Relaxed structures: amorphous Sn80In12W8 oxide

A learned potential made each cell by melting and quenching, and DFT then relaxed it at 0 K.

A cell of the glass, with its volume free (In4O67Sn26W3), relaxed in r2SCAN+rVV10:
100
Lattice="10.9159 0 0 0 10.9159 0 0 0 10.9159" pbc="T T T"
O 0.684 8.556 0.241
O 6.548 5.894 0.546
O 5.593 1.382 0.617
Sn 7.192 3.963 0.623
Sn 2.074 6.97 0.571
O 3.572 5.761 0.733
Sn 6.326 8.145 0.693
W 9.682 0.792 0.936
O 3.074 2.303 1.33
O 9.033 4.685 1.314
O 4.464 8.684 1.324
O 8.838 2.185 1.61
O 9.95 7.227 1.657
O 0.38 2.025 2.148
O 1.421 5.335 2.212
Sn 0.245 8.815 2.174
O 9.946 10.418 2.157
O 6.358 3.365 2.346
O 1.678 10.372 2.279
W 2.07 1.235 2.394
O 7.393 8.397 2.398
O 2.041 7.822 2.482
O 7.086 0.249 2.719
Sn 5.596 1.489 2.651
O 3.969 0.299 2.798
Sn 10.064 3.663 2.889
Sn 3.717 9.142 3.122
Sn 8.677 6.993 3.171
O 7.017 5.791 3.422
W 2.551 5.747 3.533
O 4.053 6.786 3.451
O 9.72 5.47 3.921
O 10.386 8.218 3.911
O 2.145 1.615 4.081
Sn 7.255 9.862 4.144
O 8.705 2.947 4.17
O 3.271 4.267 4.182
O 5.42 8.972 4.228
Sn 7.025 3.916 4.266
O 0.546 3.728 4.433
O 5.724 2.371 4.576
In 5.85 7.01 4.725
O 7.934 8.029 4.887
O 2.77 9.159 4.939
O 1.57 6.402 4.966
O 9.12 10.508 4.978
In 2.342 2.912 5.689
Sn 10.697 5.123 5.696
Sn 9.903 8.702 5.764
O 6.668 10.896 5.838
O 6.486 5.19 5.87
O 3.806 0.772 5.971
O 4.25 6.637 6.17
O 9.809 6.796 6.449
Sn 2.541 7.66 6.394
Sn 5.499 1.555 6.573
O 0.908 9.002 6.562
Sn 8.46 0.51 6.73
O 4.219 3.226 6.693
O 9.045 4.396 6.67
Sn 2.347 10.575 6.657
O 1.35 1.42 6.795
O 1.357 4.422 6.835
O 7.363 2.267 7.008
Sn 4.816 5.002 7.153
O 9.417 9.694 7.402
Sn 8.011 5.964 7.48
O 7.271 7.76 7.563
O 3.491 9.173 7.643
O 1.456 6.843 7.891
O 9.757 1.416 7.964
O 7.439 10.723 8.405
In 8.883 3.25 8.455
O 6.224 5.255 8.481
O 1.286 10.504 8.591
O 5.229 1.416 8.72
O 3.53 5.258 8.721
Sn 0.731 1.565 8.762
Sn 1.547 4.775 8.821
Sn 8.214 8.921 8.867
Sn 0.882 8.568 8.991
O 0.003 3.467 9.059
O 9.979 7.851 9.097
O 8.704 5.25 9.248
O 2.395 2.756 9.311
Sn 4.138 9.378 9.709
O 5.234 7.606 9.892
O 2.669 8.047 9.865
Sn 6.748 0.815 9.977
O 7.769 2.608 10.124
Sn 4.932 5.648 10.201
O 3.293 0.145 10.319
Sn 3.992 2.045 10.326
O 6.022 9.861 10.344
O 0.809 5.83 10.381
O 5.228 3.703 10.585
O 8.037 8.009 10.608
O 0.105 1.03 10.667
In 9.605 6.4 10.711
O 8.472 10.895 10.821

A cell of the glass, with its volume free (In4O66Sn27W2), relaxed in r2SCAN+rVV10:
99
Lattice="10.717 0 0 0 10.717 0 0 0 10.717" pbc="T T T"
Sn 2.626 6.524 0.01
O 4.044 0.054 0.092
O 3.049 8.474 0.219
O 6.716 0.174 0.261
O 1.919 1.969 0.347
Sn 0.79 3.733 0.287
O 9.388 6.717 0.411
Sn 7.981 4.387 0.674
O 6.467 7.65 0.716
Sn 4.426 4.257 1.042
O 5.302 2.436 1.144
O 9.883 0.687 1.184
O 1.082 5.567 1.178
O 8.145 2.496 1.327
O 6.252 4.921 1.577
O 3.973 6.174 1.558
O 1.621 10.496 1.737
Sn 3.544 9.651 1.788
O 0.411 2.941 2.187
O 8.944 4.951 2.336
Sn 10.294 6.349 2.338
Sn 2.255 1.885 2.448
Sn 5.922 6.903 2.426
O 10.557 8.233 2.541
O 3.342 3.585 2.581
O 3.947 0.667 2.776
Sn 9.401 1.896 2.846
O 6.887 0.008 2.86
Sn 5.836 1.62 2.95
O 4.882 8.629 2.902
Sn 0.616 9.743 3.547
O 2.528 8.984 3.578
O 7.266 7.909 3.704
O 9.503 10.645 3.662
O 7.541 2.469 3.844
O 0.659 5.796 3.969
O 1.393 1.051 4.067
O 5.757 5.677 4.074
Sn 7.719 9.806 4.379
O 4.875 2.362 4.547
In 4.259 4.323 4.602
O 9.917 2.577 4.717
Sn 4.182 9.093 4.785
O 2.213 3.743 4.94
O 3.176 6.122 5.154
O 9.013 6.312 5.236
O 0.29 9.07 5.415
O 5.757 10.306 5.42
W 1.472 5.532 5.522
In 6.986 6.644 5.514
Sn 0.999 2.302 5.696
Sn 8.104 2.553 5.801
O 5.042 7.753 5.946
O 8.247 0.46 5.982
O 3.136 10.316 6.001
O 7.918 8.646 6.202
In 4.511 1.324 6.346
O 0.367 4.231 6.436
O 0.936 6.981 6.442
Sn 9.738 7.645 6.438
O 0.598 0.611 6.711
O 6.371 2.294 6.873
O 4.684 4.429 6.895
O 8.026 4.362 6.939
O 2.703 2.221 7.041
Sn 1.54 9.534 7.027
Sn 4.151 6.539 7.327
O 9.47 2.401 7.353
In 6.604 9.861 7.428
O 2.45 5.438 7.534
Sn 9.57 0.382 7.611
O 6.249 6.276 7.608
O 2.972 8.276 7.787
O 10.362 9.021 7.873
Sn 6.364 3.97 8.095
Sn 9.872 4.279 8.097
O 9.732 6.315 8.145
O 4.878 0.399 8.287
Sn 2.926 3.711 8.351
O 7.994 10.696 8.686
O 5.529 8.685 8.774
O 0.969 3.607 8.96
O 1.921 10.365 8.984
O 8.201 8.002 9.155
Sn 3.761 9.523 9.235
O 4.682 3.158 9.262
O 10.188 1.12 9.433
O 4.303 6.395 9.42
O 7.174 2.535 9.571
O 0.994 6.995 9.647
Sn 6.427 7.067 9.568
O 7.068 5.124 9.723
W 9.948 7.663 9.714
Sn 5.467 1.388 10.063
O 9.608 4.036 10.196
Sn 8.405 1.04 10.508
O 2.835 4.438 10.457
O 10.425 9.207 10.497
Sn 0.794 0.224 10.636

A cell of the glass, with its volume free (In4O67Sn26W3), relaxed in r2SCAN+rVV10:
100
Lattice="10.9305 0 0 0 10.9305 0 0 0 10.9305" pbc="T T T"
Sn 0.781 5.399 0.035
O 10.91 3.404 0.055
Sn 3.08 8.483 0.196
O 8.193 3.662 0.264
O 9.734 5.916 0.302
O 10.005 9.561 0.302
O 7.311 6.323 0.532
O 5.016 4.42 0.578
O 2.11 6.818 0.742
Sn 5.498 10.648 0.815
O 1.662 1.732 1.093
Sn 7.768 1.831 1.077
O 1.708 9.678 1.075
Sn 5.45 6.161 1.29
O 4.271 1.049 1.613
Sn 8.33 5.049 1.841
O 4.237 9.305 1.831
W 10.644 9.408 1.94
O 1.096 4.843 1.968
O 7.03 0.151 2.057
Sn 2.584 0.252 2.102
In 0.256 2.865 2.14
O 0.234 7.765 2.242
O 9.429 1.62 2.324
O 7.289 3.141 2.582
O 4.057 6.671 2.613
Sn 1.999 6.384 2.844
O 0.514 10.921 2.802
O 6.488 5.502 2.913
O 9.174 9.533 2.975
O 6.625 8.218 3.172
O 9.806 4.041 3.312
O 8.831 6.361 3.349
Sn 4.574 8.408 3.648
O 2.557 8.204 3.82
Sn 7.365 10.026 3.784
O 1.325 2.436 3.946
Sn 8.555 2.474 3.997
O 2.664 0.06 4.103
O 2.796 4.708 4.18
O 0.733 6.468 4.444
O 5.335 10.144 4.4
Sn 7.09 6.606 4.513
O 7.495 0.92 4.731
Sn 0.76 0.372 4.789
Sn 9.953 5.492 4.847
O 4.027 2.35 5.095
O 9.982 1.473 5.229
W 2.523 3.271 5.161
O 5.339 7.355 5.221
O 0.069 9.465 5.219
O 8.349 3.906 5.456
In 4.105 0.268 5.64
Sn 1.565 8.119 5.562
O 7.853 9.447 5.703
O 8.669 6.746 5.869
O 0.132 4.387 6.178
O 1.49 1.587 6.283
O 6.155 5.257 6.304
O 2.88 6.709 6.327
O 2.728 9.616 6.363
Sn 7.68 0.3 6.72
Sn 10.662 2.511 6.815
O 6.311 1.81 6.922
O 2.509 3.928 6.887
O 0.358 7.269 6.92
In 9.586 8.585 6.853
Sn 4.859 6.645 7.085
Sn 7.233 3.81 7.198
Sn 1.627 5.683 7.532
O 3.929 0.377 7.693
O 8.783 2.39 7.695
O 4.671 8.504 7.743
O 9.274 10.602 7.694
O 0.723 9.951 7.773
W 2.37 10.04 8.281
O 6.618 10.576 8.405
O 3.719 5.681 8.475
O 8.579 4.726 8.631
O 0.276 2.54 8.707
O 6.574 6.858 8.71
Sn 5.393 1.363 8.766
O 5.963 3.48 8.767
O 8.989 8.159 8.9
O 0.409 5.649 9.038
O 2.322 8.481 9.24
Sn 5.798 8.651 9.328
O 1.993 0.375 9.544
O 3.769 2.337 9.509
Sn 9.407 3.075 9.653
Sn 4.313 4.266 9.725
Sn 8.365 6.447 9.7
In 8.673 10.17 9.7
Sn 1.787 2.285 10.11
O 4.337 9.966 10.168
O 2.344 4.216 10.305
O 8.947 1.231 10.406
O 6.235 1.3 10.657
O 4.76 7.404 10.765
O 6.954 9.387 10.797

A cell of the glass, with its volume free (In4O69Sn27W3), relaxed in r2SCAN+rVV10:
103
Lattice="10.9553 0 0 0 10.9553 0 0 0 10.9553" pbc="T T T"
O 7.346 4.94 0.069
Sn 7.993 3.02 0.267
O 7.883 0.958 0.433
O 4.213 3.493 0.425
O 4.323 8.939 0.737
Sn 10.299 6.549 0.792
O 10.371 10.581 0.76
Sn 5.522 5.061 0.924
O 2.562 5.685 0.863
Sn 3.235 10.779 0.922
O 6.9 7.307 1.007
O 0.944 7.676 1.289
O 0.001 4.78 1.357
O 5.239 0.462 1.556
In 1.923 3.734 1.6
Sn 3.031 7.542 1.615
O 2.77 1.618 1.764
O 9.549 8.297 1.781
O 9.222 2.639 1.887
Sn 8.918 0.518 2.018
O 6.353 3.453 1.958
Sn 4.594 2.438 2.202
Sn 0.334 9.366 2.237
O 2.337 9.6 2.322
O 7.429 9.657 2.316
O 8.906 6 2.378
O 4.784 6.261 2.363
W 7.806 7.783 2.394
Sn 9.892 4.269 3.004
O 3.532 3.936 3.15
Sn 5.972 10.745 3.336
O 0.739 3.347 3.397
O 10.156 10.681 3.358
O 7.61 0.933 3.538
O 2.655 6.99 3.554
O 6.752 7.313 3.751
O 4.852 1.443 3.929
Sn 4.132 5.619 4.196
O 0.338 8.614 4.197
O 4.878 9.387 4.152
O 9.158 3.373 4.622
O 8.716 8.595 4.708
O 10.799 5.484 4.798
Sn 1.312 7.111 5.14
Sn 1.234 3.898 5.255
W 10.072 9.815 5.323
In 8.267 1.651 5.377
O 2.477 5.426 5.495
O 0.287 0.366 5.585
O 2.423 2.345 5.558
O 7.789 5.652 5.566
O 4.762 4.23 5.674
O 5.035 6.882 5.708
Sn 4.443 2.156 5.795
Sn 7.264 7.506 5.759
O 2.482 8.59 6.038
O 6.364 1.807 6.067
Sn 4.393 9.233 6.087
O 3.649 0.209 6.203
O 8.686 10.735 6.232
Sn 9.213 4.524 6.309
O 6.407 9.229 6.458
O 10.581 8.989 6.735
Sn 1.801 0.789 6.8
O 0.097 3.72 6.933
O 0.79 6.932 7.11
O 8.547 2.787 7.157
Sn 4.796 5.502 7.359
O 8.409 7.903 7.589
O 4.644 2.204 7.866
Sn 6.698 2.502 7.986
O 6.459 4.504 7.952
O 9.24 5.461 8.032
O 3.231 6.624 7.96
Sn 7.684 9.743 8.049
Sn 2.114 8.397 8.105
O 4.041 9.205 8.132
O 1.883 2.214 8.214
O 1.321 10.358 8.156
O 5.968 7.011 8.305
Sn 10.232 7.136 8.406
O 7.03 0.571 8.462
O 3.652 4.38 8.777
Sn 0.248 3.382 9.084
In 7.518 5.888 9.19
O 9.341 9.984 9.196
O 10.791 1.241 9.386
O 0.645 5.502 9.446
O 0.412 8.473 9.364
Sn 3.48 2.535 9.531
Sn 4.872 8.134 9.713
Sn 2.647 5.772 9.805
O 6.487 9.333 9.752
W 0.052 10.493 9.79
O 9.415 3.511 9.918
O 6.422 2.558 10.003
O 2.787 7.828 10.055
O 4.039 0.705 10.194
O 9.191 6.955 10.173
In 6.141 0.386 10.393
O 1.739 3.238 10.494
O 4.782 6.24 10.471
O 1.649 10.412 10.723

A cell of the glass, with its volume free (In4O66Sn27W2), relaxed in r2SCAN+rVV10:
99
Lattice="10.8243 0 0 0 10.8243 0 0 0 10.8243" pbc="T T T"
O 0.044 4.31 0.15
O 5.48 10.067 0.133
O 1.718 1.721 0.268
O 4.539 1.797 0.315
O 6.79 6.42 0.504
Sn 1.932 3.702 0.718
O 8.034 4.02 0.689
O 8.375 8.543 0.738
Sn 8.856 0.897 0.784
O 1.883 6.028 0.964
In 6.257 8.372 1.035
Sn 6.008 3.094 1.057
O 10.485 10.426 1.201
O 2.905 9.966 1.585
O 9.764 6.643 1.658
Sn 2.784 7.823 1.759
W 9.993 8.602 1.796
Sn 4.631 0.259 1.891
Sn 1.471 0.597 1.874
O 3.487 3.943 1.946
Sn 7.906 5.632 1.937
O 4.652 7.144 1.898
O 7.869 10.693 2.126
O 0.892 8.28 2.21
O 9.276 2.004 2.527
O 1.044 2.838 2.456
O 5.83 1.785 2.642
O 6.396 4.299 2.66
O 5.576 9.457 2.781
O 3.157 1.266 2.964
O 9.439 9.017 3.425
O 8.97 4.834 3.487
O 7.259 6.934 3.455
O 0.449 0.419 3.594
Sn 2.727 3.199 3.649
Sn 10.323 3.393 3.581
Sn 8.821 0.315 3.808
O 3.177 8.138 3.799
Sn 5.222 7.699 3.85
O 1.134 4.654 4.149
Sn 6.215 3.03 4.278
O 7.779 1.801 4.803
O 4.304 3.681 4.805
O 10.19 7.024 4.948
O 7.578 9.864 5.033
Sn 8.264 5.99 5.068
O 5.264 6.129 5.085
O 2.136 2.264 5.406
O 10.215 2.7 5.402
O 5.472 1.404 5.507
O 9.757 0.06 5.614
Sn 0.936 0.493 5.551
O 7.256 4.221 5.634
Sn 2.843 8.729 5.729
O 4.945 8.701 5.701
Sn 0.687 5.719 5.797
In 9.544 8.795 5.83
O 2.968 10.759 5.833
O 0.918 9.232 5.915
O 2.499 6.696 5.976
Sn 7.054 0.448 6.287
O 9.611 5.133 6.378
Sn 4.002 5.274 6.386
O 7.767 7.417 6.358
Sn 3.807 1.695 6.456
Sn 8.807 3.298 6.772
O 1.911 4.519 6.917
Sn 6.065 8.006 7.216
O 0.499 1.288 7.375
O 4.413 3.568 7.379
O 8.258 1.455 7.563
O 6.428 9.97 7.74
O 5.114 6.298 7.83
O 3.167 8.674 7.819
O 9.521 9.092 7.912
Sn 1.362 2.98 8.07
O 2.885 1.64 8.248
O 10.332 3.601 8.255
O 5.473 1.453 8.366
In 9.959 0.29 8.534
O 7.759 4.069 8.509
O 1.064 6.928 8.77
O 6.921 7.733 9.073
W 1.891 8.531 9.082
O 1.027 10.077 9.105
Sn 4.25 2.759 9.323
In 6.546 5.612 9.353
Sn 6.464 0.247 9.545
Sn 8.84 8.192 9.547
O 2.496 3.866 9.599
O 9.257 6.135 9.702
Sn 9.198 3.78 9.904
O 8.367 10.386 9.877
O 9.807 1.833 10.136
O 5.353 4.157 10.274
O 2.871 8.229 10.531
O 10.697 8.282 10.582
Sn 0.214 6.292 10.707
O 7.148 1.72 10.806

A cell of the glass, with its volume free (In4O67Sn26W3), relaxed in r2SCAN+rVV10:
100
Lattice="10.9179 0 0 0 10.9179 0 0 0 10.9179" pbc="T T T"
Sn 3.417 5.909 0.205
In 9.942 10.438 0.303
O 3.411 10.533 0.337
O 2.653 4.06 0.353
O 9.376 1.63 0.625
In 0.227 5.971 0.706
Sn 7.301 2.092 0.799
O 7.123 0.185 1.033
Sn 0.939 2.95 1.016
O 7.771 7.312 1.231
Sn 4.225 3.193 1.342
O 4.996 5.214 1.297
O 10.261 4.244 1.431
O 2.627 1.902 1.461
O 5.42 9.183 1.494
Sn 6.983 5.515 1.8
O 2.1 6.315 1.798
O 10.736 7.699 1.761
Sn 2.385 0.021 2.013
O 7.695 3.628 2.092
O 0.393 0.005 2.158
O 5.473 1.855 2.182
O 8.932 9.781 2.171
O 2.738 9.105 2.715
Sn 6.842 10.134 2.729
Sn 9.038 7.817 2.899
O 8.744 5.81 3.039
O 0.916 3.498 3.087
Sn 1.324 7.703 3.162
O 3.867 3.613 3.268
Sn 9.553 3.941 3.266
O 6.112 5.8 3.698
O 7.185 8.33 3.697
O 3.032 0.626 3.805
Sn 10.028 10.767 3.763
O 9.71 1.977 3.857
Sn 4.841 1.864 4.094
O 10.437 8.759 4.109
O 5.433 10.733 4.099
O 8.045 10.798 4.338
O 0.636 6.227 4.376
Sn 2.301 3.848 4.477
O 4.731 8.04 4.52
Sn 3.632 9.71 4.601
O 6.497 2.782 4.724
W 6.156 7.029 4.973
O 2.105 8.392 5.009
O 9.318 4.166 5.324
O 7.955 6.9 5.541
O 3.766 2.705 5.582
O 10.728 0.301 5.661
O 2.793 5.375 5.663
O 1.14 2.827 5.765
Sn 10.143 2.311 5.891
Sn 1.367 6.927 6.138
Sn 7.499 10.514 6.247
O 3.45 10.678 6.316
O 5.452 6.099 6.373
O 8.438 1.518 6.635
Sn 6.814 2.762 6.624
O 6.019 9.221 6.695
Sn 8.845 5.685 6.786
O 8.923 9.381 6.948
O 6.073 0.909 6.97
In 2.584 1.791 6.99
O 10.79 5.905 7.193
Sn 3.941 5.122 7.417
O 0.738 8.478 7.538
Sn 10.589 10.214 7.511
O 7.707 4.305 7.632
O 5.314 3.548 7.747
O 2.724 6.811 7.682
O 10.356 3.009 7.815
Sn 4.796 10.495 7.783
O 1.209 0.499 7.955
O 2.591 3.763 8.005
O 8.017 6.868 8.314
In 0.819 4.563 8.495
O 3.694 1.129 8.683
O 3.492 9.37 8.923
O 9.67 0.235 9.118
Sn 1.951 8.039 9.145
Sn 6.319 4.199 9.397
O 4.589 5.442 9.385
Sn 9.781 2.191 9.57
O 5.695 10.386 9.645
Sn 2.219 0.208 9.7
O 7.804 2.712 9.755
O 1.557 6.2 9.952
W 8.127 7.264 10.087
O 0.087 3.743 10.192
O 9.709 6.444 10.234
O 6.106 7.85 10.152
O 0.956 9.507 10.157
O 8.726 8.927 10.266
O 0.817 1.32 10.64
O 7.283 5.428 10.625
W 4.934 9.114 10.688
O 5.582 2.923 10.798
O 3.465 7.85 10.763
